Relaxed surfaces of ErBO3 (R-3c)

Miller indices refer to the conventional cell with roughly a = 4.9 Å, c = 16.3 Å. A slab's termination, or an adsorbate's site, needn't be the most stable one. Unless it was free, the lattice is the bulk crystal's, which may come from another functional.

A (10-14) slab (8 B, 8 Er and 24 O atoms), relaxed in r2SCAN:
40
Lattice="4.933 0 0 0 7.8851 0 0 0 25.7927" pbc="T T F"
O 0.908 3.74 7.749
O 4.025 7.682 7.749
O 1.336 0.476 8.344
O 3.597 4.418 8.344
B 4.885 0.569 8.444
B 0.048 4.511 8.444
Er 2.426 2.457 8.522
Er 2.507 6.4 8.522
O 4.364 1.544 9.316
O 0.569 5.486 9.316
O 1.85 2.782 10.588
O 3.083 6.724 10.588
Er 4.922 1.78 11.431
B 2.477 3.696 11.417
Er 0.011 5.723 11.431
B 2.456 7.639 11.417
O 3.848 3.754 11.453
O 1.085 7.697 11.453
O 3.21 0.572 12.222
O 1.723 4.515 12.222
O 0.743 1.997 13.571
O 4.19 5.94 13.571
O 3.552 2.758 14.339
O 1.381 6.7 14.339
Er 2.455 0.789 14.362
B 4.923 2.816 14.375
Er 2.478 4.732 14.362
B 0.01 6.758 14.375
O 0.616 3.73 15.204
O 4.317 7.673 15.204
O 1.897 1.025 16.477
O 3.036 4.968 16.477
Er 4.892 0.112 17.27
B 2.418 2.001 17.349
Er 0.041 4.055 17.27
B 2.515 5.943 17.349
O 3.802 2.094 17.448
O 1.131 6.036 17.448
O 1.558 2.772 18.044
O 3.375 6.715 18.044

A (01-12) slab (6 B, 6 Er and 18 O atoms), relaxed in r2SCAN:
30
Lattice="4.933 0 0 0 6.1515 0 0 0 26.6399" pbc="T T F"
O 1.116 5.638 7.964
B 4.783 5.471 8.345
O 3.914 0.409 8.565
O 4.276 4.212 8.747
Er 4.825 2.183 9.521
Er 2.432 5.249 9.559
O 1.83 3.097 10.207
O 0.829 0.389 10.589
B 2.47 2.681 11.369
O 3.856 2.733 11.386
O 3.604 5.882 11.449
B 0.048 5.896 11.507
O 1.798 2.242 12.476
O 0.697 5.233 12.536
Er 2.466 0.218 13.32
Er 0 3.293 13.32
O 4.236 1.354 14.104
O 3.135 4.345 14.163
B 4.885 0.691 15.133
O 1.329 0.705 15.191
O 1.077 3.854 15.254
B 2.463 3.906 15.271
O 4.104 0.046 16.05
O 3.103 3.49 16.433
Er 2.501 1.338 17.081
Er 0.108 4.403 17.118
O 0.657 2.375 17.893
O 1.019 0.026 18.075
B 0.15 1.116 18.295
O 3.817 0.949 18.676

A (10-17) slab (20 B, 20 Er and 60 O atoms), relaxed in r2SCAN:
100
Lattice="9.866 0 0 -2.4665 11.362 0 0 0 25.6509" pbc="T T F"
O 1.054 0.563 7.827
O 8.555 0.798 7.859
O 6.121 1.014 7.915
B -0.022 1.267 8.113
Er 7.56 2.696 8.17
O 3.776 1.362 8.382
B 5.033 1.754 8.36
O -0.091 2.572 8.648
O 1.192 8.945 8.561
O 3.618 8.938 8.733
O 5.493 3.028 8.807
O 6.241 8.709 8.921
Er 0.118 11.042 8.891
Er 4.805 10.816 9.029
B 2.376 9.405 9.059
O 8.055 4.507 9.507
O -1.295 9.206 9.493
B 7.226 9.459 9.503
O 3.536 5.336 9.722
Er 4.766 7.385 9.831
O 1.111 5.586 9.885
O 2.301 10.5 9.898
Er 0.19 7.666 10.021
B 2.408 5.961 10.124
O 6.748 10.604 10.143
B 7.491 5.59 10.152
O 6.131 5.7 10.239
Er 0.056 3.727 10.506
Er 4.883 3.875 10.699
O 2.597 7.204 10.748
O 6.766 0.762 10.809
O 8.263 6.573 10.757
O 2.004 0.572 10.852
B 2.554 1.773 11.242
O 3.909 1.945 11.35
B 7.392 1.87 11.332
O 8.767 1.933 11.331
O 1.739 2.817 11.63
O 5.519 8.281 11.723
O 6.646 2.935 11.805
Er 4.891 0.008 11.908
O 0.636 8.546 11.945
Er 0.044 0.093 11.984
B 4.953 9.383 12.361
O 3.581 9.482 12.392
O -0.648 4.513 12.529
O -1.427 9.499 12.61
B -0.059 9.565 12.571
O 4.129 4.787 12.671
Er 7.421 7.473 12.686
O 1.427 5.611 13.041
Er 2.445 7.637 12.965
O 5.737 10.323 12.98
B 0.059 5.545 13.08
O 0.648 10.597 13.122
O 6.285 5.628 13.258
B 4.913 5.727 13.29
Er 2.422 3.655 13.666
Er 7.441 3.74 13.743
O -0.636 6.564 13.706
O 5.686 0.813 13.846
O 4.347 6.829 13.928
O 0.727 0.931 14.021
O 3.565 1.815 14.32
O 8.424 1.803 14.301
B 4.94 1.878 14.319
B -0.087 1.975 14.409
O 5.567 2.986 14.842
O 0.462 3.176 14.799
O 7.269 7.906 14.903
O 1.603 8.537 14.894
Er 4.983 11.235 14.952
Er 2.41 0.022 15.145
O 3.735 9.41 15.412
O 3.118 4.506 15.508
B 7.458 9.149 15.527
B 2.375 9.52 15.499
Er -0.19 7.444 15.63
O 7.565 4.61 15.753
Er 5.1 7.725 15.82
O -1.111 9.524 15.766
O 6.33 9.774 15.929
B 2.64 5.651 16.148
O 1.811 10.603 16.144
O 1.295 5.904 16.157
Er 5.061 4.294 16.621
B 7.49 5.705 16.592
O 3.625 6.401 16.73
O 6.839 0.721 16.844
Er -0.118 4.068 16.76
O 6.248 6.172 16.918
O 2.558 1.176 17.003
O -1.192 6.165 17.09
B 7.299 1.994 17.291
O 8.556 2.386 17.269
Er 4.772 1.052 17.481
B 2.489 2.481 17.538
O 6.211 2.734 17.736
O 3.778 2.95 17.792
O 1.413 3.185 17.824
